Relaxed point defects in Ni2Si (Pnma)

Each is one defect in a periodic cell, named by the atoms that it adds and removes. Nearby atoms may have rearranged, and its site needn't be the most stable one. Unless it was free, the lattice is the bulk crystal's, which may come from another functional.

One interstitial B atom (BNi32Si16), relaxed in r2SCAN with the lattice free:
49
Lattice="-4.9512 0.0248 7.0208 0.0809 0.1503 14.0979 -9.8679 7.3929 7.0707" pbc="T T T"
Si -1.529 0.99 4.336
Ni -5.167 2.74 5.614
Si -3.832 0.918 6.193
Ni -6.394 4.714 6.609
Ni -1.584 0.96 6.656
Si -6.096 2.782 7.818
B -7.823 4.345 7.9
Ni -4.752 0.925 8.367
Ni -2.227 0.931 9.227
Ni -7.078 5.05 9.489
Si -8.343 2.945 9.697
Ni -5.856 2.893 10.113
Ni -10.894 6.478 10.163
Ni -4.247 1.035 10.921
Ni -9.183 4.675 10.99
Si -1.225 1.019 11.419
Ni -7.621 2.938 11.985
Ni -12.599 6.471 12.051
Ni -5.155 2.849 12.607
Ni -10.072 6.554 12.567
Si -3.89 0.945 13.15
Si -8.845 4.662 13.245
Ni -1.649 1.032 13.648
Ni -6.58 4.707 13.705
Ni -3.46 2.743 14.431
Ni -8.207 2.796 14.46
Ni -13.083 6.412 14.576
Si -5.955 2.838 14.899
Si -10.79 6.562 14.971
Ni -9.649 4.622 15.506
Ni -4.69 0.988 15.559
Ni -2.202 1.151 16.108
Ni -7.149 4.653 16.127
Si -8.503 2.819 16.71
Si -13.622 6.612 16.822
Ni -5.64 2.867 17.165
Ni -10.407 6.637 17.306
Ni -3.899 1.156 17.998
Ni -8.87 4.703 17.95
Si -6.401 4.691 18.392
Si -11.07 4.762 18.548
Ni -7.591 2.792 18.943
Ni -12.501 6.567 18.914
Ni -10.009 6.592 19.856
Si -8.758 4.711 20.2
Ni -13.222 6.536 21.49
Si -10.967 6.601 21.987
Ni -9.639 4.757 22.566
Si -13.194 6.628 23.81
